Relaxed crystal structures

Cu2AsF (P63/mmc), relaxed in r2SCAN+rVV10:
{"group": "P6_3/mmc", "cell": {"a": 3.161, "c": 12.348}, "sites": [["Cu", "4f", "1/3", "2/3", 0.6298], ["As", "2a", 0, 0, 0], ["F", "2c", "1/3", "2/3", 0.25]]}

Cu2AsF (Cmcm), relaxed in r2SCAN+rVV10:
{"group": "Cmcm", "cell": {"a": 5.86, "b": 8.153, "c": 4.511}, "sites": [["As", "4c", 0, 0.1206, 0.25], ["Cu", "8g", 0.2066, 0.1564, 0.75], ["F", "4c", 0, 0.4525, 0.25]]}

Li2AsF (Cmcm), no spin, relaxed in r2SCAN+rVV10:
{"group": "Cmcm", "cell": {"a": 7.315, "b": 11.233, "c": 3.562}, "sites": [["As", "4c", 0, 0.0787, 0.25], ["Li", "8g", 0.2726, 0.1106, 0.75], ["F", "4c", 0, 0.372, 0.25]]}

Cu2AsF (Cmcm), relaxed in r2SCAN+rVV10:
{"group": "Cmcm", "cell": {"a": 3.856, "b": 15.553, "c": 3.845}, "sites": [["Cu", "4c", 0, 0.0551, 0.25], ["Cu", "4c", 0, 0.4474, 0.25], ["As", "4c", 0, 0.8602, 0.25], ["F", "4c", 0, 0.7461, 0.25]]}

Cu2AsF (P21), relaxed in r2SCAN+rVV10:
{"group": "P2_1", "cell": {"a": 4.952, "b": 4.958, "c": 16.021, "beta": 95.84}, "sites": [["Cu", "2a", 0.0009, 0.0013, 0.003], ["Cu", "2a", 0.499, 0, -0.0029], ["Cu", "2a", 0.2883, 0.2514, 0.1167], ["Cu", "2a", 0.7877, 0.2507, 0.1166], ["Cu", "2a", 0.2888, 0.7507, 0.1161], ["Cu", "2a", 0.7884, 0.7499, 0.1161], ["As", "2a", 0.0722, -0.0001, 0.2209], ["As", "2a", 0.5736, 0.5023, 0.2217], ["As", "2a", 0.7519, 0.2446, 0.5708], ["F", "2a", 0.838, 0.1102, 0.477], ["F", "2a", 0.8821, -0.0285, 0.6297], ["F", "2a", 0.4246, 0.1069, 0.5566]]}

Cu2AsF (P21), relaxed in r2SCAN+rVV10:
{"group": "P2_1", "cell": {"a": 5.375, "b": 5.422, "c": 36.914, "beta": 90.76}, "sites": [["Cu", "2a", 0, -0.0023, -0.0003], ["Cu", "2a", 0.5, -0.0022, 0.0003], ["Cu", "2a", 0.2539, 0.2477, 0.0433], ["Cu", "2a", 0.754, 0.2477, 0.0434], ["Cu", "2a", 0.2539, 0.7478, 0.0434], ["Cu", "2a", 0.7539, 0.7479, 0.0433], ["As", "2a", 0.0078, -0.0023, 0.0862], ["As", "2a", 0.5079, 0.4977, 0.0861], ["Cu", "2a", 0.508, -0.0022, 0.0883], ["Cu", "2a", 0.0078, 0.4979, 0.0882], ["Cu", "2a", 0.0151, -0.0004, 0.1516], ["Cu", "2a", 0.5118, 0.4955, 0.1515], ["As", "2a", 0.5136, -0.0019, 0.1541], ["As", "2a", 0.0143, 0.497, 0.154], ["Cu", "2a", 0.268, 0.2478, 0.1975], ["Cu", "2a", 0.7673, 0.2481, 0.1959], ["Cu", "2a", 0.2676, 0.7473, 0.1958], ["Cu", "2a", 0.7673, 0.7472, 0.1964], ["Cu", "2a", 0.02, -0.0044, 0.2405], ["Cu", "2a", 0.5231, -0.0045, 0.2409], ["Cu", "2a", 0.0194, 0.4996, 0.2409], ["Cu", "2a", 0.5237, 0.5, 0.2408], ["As", "2a", 0.2744, 0.247, 0.2765], ["As", "2a", 0.7759, 0.75, 0.278], ["As", "2a", 0.2621, 0.9845, 0.5236], ["F", "2a", 0.345, 0.9095, 0.4793], ["F", "2a", 1.1164, 0.6994, 0.5289], ["F", "2a", 0.5491, 0.8891, 0.5401], ["As", "2a", 0.1864, 1.0062, 0.64], ["F", "2a", 0.2115, 0.8451, 0.5988], ["F", "2a", 0.2819, 0.7452, 0.6636], ["F", "2a", 0.8719, 0.9378, 0.6438], ["As", "2a", 0.2756, 1.007, 0.4034], ["F", "2a", 0.2543, 0.9386, 0.3576], ["F", "2a", 0.5248, 0.8071, 0.4105], ["F", "2a", 1.0519, 0.7867, 0.4144]]}

Cu2AsF (P21), relaxed in r2SCAN+rVV10:
{"group": "P2_1", "cell": {"a": 3.722, "b": 3.723, "c": 71.906, "beta": 90.12}, "sites": [["Cu", "2a", 0.7508, 0.7492, 0.0166], ["As", "2a", 0.2508, 0.2492, 0.0173], ["Cu", "2a", 0.7518, 0.2492, 0.0407], ["Cu", "2a", 0.2518, 0.7492, 0.041], ["Cu", "2a", 0.2528, 0.2492, 0.065], ["Cu", "2a", 0.7527, 0.7492, 0.0647], ["As", "2a", 0.7537, 0.2492, 0.0884], ["Cu", "2a", 0.2537, 0.7492, 0.0891], ["Cu", "2a", 0.7553, 0.2493, 0.1223], ["As", "2a", 0.2554, 0.7493, 0.123], ["Cu", "2a", 0.2563, 0.2493, 0.1466], ["Cu", "2a", 0.7563, 0.7492, 0.1465], ["Cu", "2a", 0.7572, 0.2492, 0.1704], ["Cu", "2a", 0.2573, 0.7493, 0.1707], ["As", "2a", 0.7582, 0.7493, 0.194], ["Cu", "2a", 0.2583, 0.2492, 0.1949], ["Cu", "2a", 0.7592, 0.7497, 0.2279], ["As", "2a", 0.2593, 0.2496, 0.2289], ["Cu", "2a", 0.7602, 0.2497, 0.2524], ["Cu", "2a", 0.2602, 0.7497, 0.252], ["Cu", "2a", 0.261, 0.2498, 0.2762], ["Cu", "2a", 0.7613, 0.7496, 0.2761], ["As", "2a", 0.7617, 0.2493, 0.3006], ["Cu", "2a", 0.2624, 0.75, 0.2995], ["F", "2a", 0.2922, 0.303, 0.3428], ["F", "2a", 0.8172, 0.7782, 0.3428], ["As", "2a", 0.9504, 0.4357, 0.3575], ["F", "2a", 0.2389, 0.7234, 0.3706], ["F", "2a", 0.7378, 0.2229, 0.3983], ["As", "2a", 0.4491, 0.9367, 0.4114], ["F", "2a", 0.7904, 0.8048, 0.4262], ["F", "2a", 0.3133, 0.2797, 0.4259], ["F", "2a", 0.3055, 0.7705, 0.4578], ["F", "2a", 0.7819, 0.2946, 0.4582], ["As", "2a", 0.6446, 0.6357, 0.4728], ["F", "2a", 0.3524, 0.3484, 0.4855]]}

Cu2AsF (P1), relaxed in r2SCAN+rVV10:
{"group": "P1", "cell": {"a": 3.765, "b": 3.769, "c": 71.799, "alpha": 90.05, "beta": 88.52, "gamma": 90}, "sites": [["Cu", "1a", 0.742, 0.75, 0.0164], ["As", "1a", 0.2417, 0.25, 0.0171], ["Cu", "1a", 0.7304, 0.2504, 0.0401], ["Cu", "1a", 0.2303, 0.7504, 0.0402], ["Cu", "1a", 0.2186, 0.2508, 0.0639], ["Cu", "1a", 0.7187, 0.7508, 0.0637], ["As", "1a", 0.7073, 0.2511, 0.0869], ["Cu", "1a", 0.207, 0.7511, 0.0876], ["Cu", "1a", 0.6905, 0.2518, 0.1207], ["As", "1a", 0.1901, 0.7518, 0.1215], ["Cu", "1a", 0.1788, 0.2522, 0.1445], ["Cu", "1a", 0.6788, 0.7522, 0.1445], ["Cu", "1a", 0.6672, 0.2526, 0.1681], ["Cu", "1a", 0.1671, 0.7526, 0.1683], ["As", "1a", 0.6559, 0.7529, 0.1909], ["Cu", "1a", 0.1554, 0.2529, 0.1921], ["Cu", "1a", 0.6392, 0.7536, 0.2248], ["As", "1a", 0.1386, 0.2537, 0.226], ["Cu", "1a", 0.6275, 0.254, 0.2487], ["Cu", "1a", 0.1274, 0.754, 0.2488], ["Cu", "1a", 0.116, 0.2544, 0.272], ["Cu", "1a", 0.6162, 0.7544, 0.2715], ["Cu", "1a", 0.6049, 0.2547, 0.2945], ["Cu", "1a", 0.1049, 0.7547, 0.2945], ["As", "1a", 0.0949, 0.2549, 0.3146], ["Cu", "1a", 0.2584, 0.2493, 0.9833], ["As", "1a", 0.7588, 0.7493, 0.9825], ["Cu", "1a", 0.2701, 0.7489, 0.9596], ["Cu", "1a", 0.7702, 0.2489, 0.9594], ["Cu", "1a", 0.7819, 0.7485, 0.9357], ["Cu", "1a", 0.2817, 0.2485, 0.936], ["As", "1a", 0.2931, 0.7481, 0.9128], ["Cu", "1a", 0.7935, 0.2481, 0.9121], ["Cu", "1a", 0.3098, 0.7476, 0.8789], ["As", "1a", 0.8102, 0.2475, 0.8783], ["Cu", "1a", 0.8216, 0.7472, 0.8552], ["Cu", "1a", 0.3215, 0.2472, 0.8552], ["Cu", "1a", 0.3331, 0.7468, 0.8317], ["Cu", "1a", 0.8333, 0.2468, 0.8313], ["As", "1a", 0.3445, 0.2465, 0.8087], ["Cu", "1a", 0.8449, 0.7465, 0.8078], ["Cu", "1a", 0.3611, 0.2458, 0.7749], ["As", "1a", 0.8616, 0.7457, 0.7737], ["Cu", "1a", 0.3729, 0.7455, 0.7509], ["Cu", "1a", 0.8726, 0.2454, 0.7516], ["Cu", "1a", 0.8842, 0.7451, 0.728], ["Cu", "1a", 0.3842, 0.245, 0.728], ["As", "1a", 0.3939, 0.7445, 0.7086], ["F", "1a", 0.6166, 0.3264, 0.355], ["F", "1a", 0.1453, 0.7978, 0.355], ["As", "1a", 0.2696, 0.4584, 0.3696], ["F", "1a", 0.5462, 0.7411, 0.3828], ["F", "1a", 0.0248, 0.2341, 0.4102], ["As", "1a", 0.7337, 0.9536, 0.4234], ["F", "1a", 0.0648, 0.8239, 0.4382], ["F", "1a", 0.5912, 0.2949, 0.4378], ["F", "1a", 0.5663, 0.7864, 0.4696], ["F", "1a", 0.0391, 0.3142, 0.47], ["As", "1a", 0.8951, 0.6536, 0.4844], ["F", "1a", 0.6004, 0.3717, 0.4973], ["F", "1a", 0.8722, 0.8728, 0.526], ["As", "1a", 0.5771, 0.1554, 0.5389], ["F", "1a", 0.4327, 0.817, 0.5533], ["F", "1a", 0.9054, 0.2892, 0.5537], ["F", "1a", 0.8808, 0.7985, 0.5855], ["F", "1a", 0.407, 0.3274, 0.5851], ["As", "1a", 0.7384, 0.4574, 0.5998], ["F", "1a", 0.4475, 0.7384, 0.6131], ["F", "1a", 0.9362, 0.2366, 0.6405], ["As", "1a", 0.2131, 0.9543, 0.6537], ["F", "1a", 0.338, 0.2939, 0.6683], ["F", "1a", 0.8668, 0.8226, 0.6684]]}

Cu3As (P63/mmc), no spin, relaxed in r2SCAN+rVV10:
{"group": "P6_3/mmc", "cell": {"a": 4.138, "c": 7.28}, "sites": [["Cu", "2b", 0, 0, 0.25], ["Cu", "4f", "1/3", "2/3", 0.5797], ["As", "2c", "1/3", "2/3", 0.25]]}

Cu2AsF (P4122), relaxed in r2SCAN+rVV10:
{"group": "P4_122", "cell": {"a": 8.598, "c": 4.802}, "sites": [["As", "4a", 0, 0.1709, 0], ["Cu", "8d", 0.1658, 0.3286, 0.2118], ["F", "4b", 0.5, 0.708, 0]]}

Cu2AsF (P21), relaxed in r2SCAN+rVV10:
{"group": "P2_1", "cell": {"a": 3.731, "b": 3.732, "c": 70.712, "beta": 91.13}, "sites": [["Cu", "2a", 0.7568, 0.7496, 0.0169], ["As", "2a", 0.257, 0.2496, 0.0176], ["Cu", "2a", 0.7659, 0.2496, 0.0413], ["Cu", "2a", 0.2659, 0.7496, 0.0415], ["Cu", "2a", 0.2751, 0.2496, 0.0659], ["Cu", "2a", 0.7749, 0.7496, 0.0656], ["As", "2a", 0.784, 0.2496, 0.0896], ["Cu", "2a", 0.2842, 0.7496, 0.0903], ["Cu", "2a", 0.7965, 0.249, 0.1241], ["As", "2a", 0.297, 0.7491, 0.1247], ["Cu", "2a", 0.3057, 0.2491, 0.1486], ["Cu", "2a", 0.8058, 0.749, 0.1486], ["Cu", "2a", 0.8147, 0.249, 0.1728], ["Cu", "2a", 0.3148, 0.749, 0.1731], ["As", "2a", 0.8235, 0.749, 0.1967], ["Cu", "2a", 0.3243, 0.2489, 0.1976], ["Cu", "2a", 0.833, 0.7495, 0.2311], ["As", "2a", 0.3336, 0.2495, 0.2322], ["Cu", "2a", 0.8422, 0.2493, 0.256], ["Cu", "2a", 0.3423, 0.7496, 0.2556], ["Cu", "2a", 0.3506, 0.25, 0.2801], ["Cu", "2a", 0.8518, 0.749, 0.2801], ["As", "2a", 0.8592, 0.2487, 0.3043], ["Cu", "2a", 0.3615, 0.7508, 0.304], ["F", "2a", 0.375, 0.7522, 0.3388], ["As", "2a", 0.0887, 0.461, 0.3521], ["F", "2a", 0.4433, 0.3335, 0.3668], ["F", "2a", 0.9671, 0.8096, 0.3668], ["F", "2a", 0.9536, 0.3083, 0.3975], ["As", "2a", 0.2484, 0.5982, 0.4103], ["F", "2a", 0.915, 0.7342, 0.4253], ["F", "2a", 0.39, 0.2593, 0.4253], ["F", "2a", 0.4277, 0.7604, 0.4562], ["As", "2a", 0.1435, 0.4682, 0.4689], ["F", "2a", 0.4863, 0.3278, 0.4838], ["F", "2a", 0.0115, 0.8027, 0.4841]]}

Cu2AsF (P21), relaxed in r2SCAN+rVV10:
{"group": "P2_1", "cell": {"a": 3.766, "b": 3.77, "c": 69.789, "beta": 91.11}, "sites": [["Cu", "2a", 0.756, 0.7491, 0.0167], ["As", "2a", 0.2564, 0.249, 0.0178], ["Cu", "2a", 0.7649, 0.249, 0.0418], ["Cu", "2a", 0.2649, 0.749, 0.0418], ["As", "2a", 0.7735, 0.749, 0.0658], ["Cu", "2a", 0.2739, 0.249, 0.067], ["Cu", "2a", 0.786, 0.749, 0.1003], ["As", "2a", 0.2863, 0.249, 0.1016], ["Cu", "2a", 0.7949, 0.249, 0.1254], ["Cu", "2a", 0.2949, 0.7489, 0.1255], ["As", "2a", 0.8035, 0.749, 0.1496], ["Cu", "2a", 0.3039, 0.2488, 0.1505], ["Cu", "2a", 0.8161, 0.7493, 0.1843], ["As", "2a", 0.3165, 0.2493, 0.1853], ["Cu", "2a", 0.8249, 0.2492, 0.2089], ["Cu", "2a", 0.3249, 0.7493, 0.2086], ["Cu", "2a", 0.3334, 0.2494, 0.2326], ["Cu", "2a", 0.8335, 0.7492, 0.2324], ["Cu", "2a", 0.8415, 0.249, 0.2556], ["Cu", "2a", 0.3419, 0.7495, 0.2554], ["Cu", "2a", 0.3495, 0.25, 0.2791], ["Cu", "2a", 0.8509, 0.7485, 0.2791], ["As", "2a", 0.8578, 0.2481, 0.3031], ["Cu", "2a", 0.3604, 0.751, 0.3028], ["F", "2a", 0.3733, 0.7508, 0.3374], ["As", "2a", 0.091, 0.4642, 0.3511], ["F", "2a", 0.4448, 0.339, 0.3658], ["F", "2a", 0.9715, 0.8123, 0.3658], ["F", "2a", 0.9565, 0.3128, 0.3966], ["As", "2a", 0.2475, 0.5987, 0.4096], ["F", "2a", 0.9157, 0.7337, 0.4247], ["F", "2a", 0.3877, 0.2617, 0.4247], ["F", "2a", 0.4268, 0.7616, 0.4558], ["As", "2a", 0.1462, 0.473, 0.4687], ["F", "2a", 0.487, 0.333, 0.4836], ["F", "2a", 0.0152, 0.805, 0.484]]}

Cu2AsF (P21), relaxed in r2SCAN+rVV10:
{"group": "P2_1", "cell": {"a": 3.781, "b": 3.785, "c": 76.847, "beta": 92.1}, "sites": [["Cu", "2a", 0.25, 0.2194, 0], ["Cu", "2a", 0.7656, 0.2194, 0.0209], ["Cu", "2a", 0.2655, 0.7193, 0.0209], ["Cu", "2a", 0.281, 0.2194, 0.0417], ["Cu", "2a", 0.7809, 0.7194, 0.0415], ["Cu", "2a", 0.7968, 0.2193, 0.0629], ["Cu", "2a", 0.2969, 0.7195, 0.063], ["As", "2a", 0.8127, 0.7192, 0.084], ["Cu", "2a", 0.3133, 0.2194, 0.085], ["Cu", "2a", 0.837, 0.7196, 0.1156], ["As", "2a", 0.337, 0.22, 0.1165], ["Cu", "2a", 0.8528, 0.2202, 0.1382], ["Cu", "2a", 0.353, 0.7205, 0.1382], ["As", "2a", 0.8687, 0.7208, 0.1599], ["Cu", "2a", 0.3686, 0.2221, 0.1609], ["Cu", "2a", 0.8991, 0.7102, 0.1912], ["As", "2a", 0.3981, 0.2124, 0.1924], ["Cu", "2a", 0.9144, 0.2117, 0.2139], ["Cu", "2a", 0.4149, 0.7121, 0.2139], ["As", "2a", 0.9313, 0.7115, 0.2357], ["Cu", "2a", 0.435, 0.2079, 0.2364], ["Cu", "2a", 0.9191, 0.75, 0.2671], ["As", "2a", 0.4323, 0.2361, 0.2676], ["Cu", "2a", 0.9522, 0.2411, 0.2892], ["Cu", "2a", 0.4444, 0.7325, 0.2893], ["As", "2a", 1.0154, 0.686, 0.3117], ["Cu", "2a", 0.588, 0.1187, 0.3155], ["F", "2a", 0.3249, 0.3885, 0.3313], ["F", "2a", 0.8093, 0.9413, 0.3521], ["As", "2a", 0.5406, 0.6699, 0.3652], ["F", "2a", 0.8981, 0.5481, 0.3787], ["F", "2a", 0.4307, 1.0187, 0.3786], ["F", "2a", 0.4191, 0.5199, 0.4066], ["As", "2a", 0.7144, 0.8061, 0.4181], ["F", "2a", 0.3912, 0.943, 0.432], ["F", "2a", 0.8612, 0.473, 0.432], ["F", "2a", 0.9122, 0.9729, 0.4601], ["As", "2a", 0.6364, 0.6858, 0.4717], ["F", "2a", 0.9802, 0.5433, 0.4852], ["F", "2a", 0.5099, 1.0153, 0.4857]]}

Cu2AsF (P-1), relaxed in r2SCAN+rVV10:
{"group": "P-1", "cell": {"a": 4.004, "b": 4.052, "c": 48.409, "alpha": 90.8, "beta": 91.32, "gamma": 118.28}, "sites": [["Cu", "2i", -0.0519, 0.2911, 0.2527], ["Cu", "2i", -0.0292, 0.3419, 0.3017], ["Cu", "2i", 0.0521, 0.5314, 0.4534], ["Cu", "2i", 0.0045, 0.4076, 0.3539], ["Cu", "2i", 0.2546, 1.0036, 0.3883], ["Cu", "2i", 0.3532, 0.3034, 0.6803], ["Cu", "2i", 0.3787, 0.3597, 0.7318], ["Cu", "2i", 0.2729, 0.9373, 0.2331], ["Cu", "2i", 0.4011, 0.412, 0.7838], ["Cu", "2i", 0.2954, 0.9886, 0.285], ["Cu", "2i", 0.4014, 0.3184, 0.5821], ["Cu", "2i", 0.4026, 0.2138, 0.4821], ["As", "2i", 0.0732, 0.7587, 0.7966], ["As", "2i", 0.0702, 0.6549, 0.5965], ["As", "2i", 0.0762, 0.0589, 0.0416], ["As", "2i", 0.2763, 0.1312, 0.5323], ["As", "2i", 0.3232, 0.6648, 0.1261], ["As", "2i", 0.3246, 0.0501, 0.3376], ["F", "2i", 0.1425, 0.7087, 0.8732], ["F", "2i", 0.1396, 0.8169, 0.9325], ["F", "2i", 0.1656, 0.8388, 0.9845], ["F", "2i", 0.1938, 0.8757, 0.1], ["F", "2i", 0.2236, 0.9008, 0.1522], ["F", "2i", 0.4511, 0.5236, 0.0416]]}

Cu2As (Fm-3m), no spin, relaxed in r2SCAN+rVV10:
{"group": "Fm-3m", "cell": {"a": 5.636}, "sites": [["Cu", "8c", 0.25, 0.25, 0.25], ["As", "4a", 0, 0, 0]]}
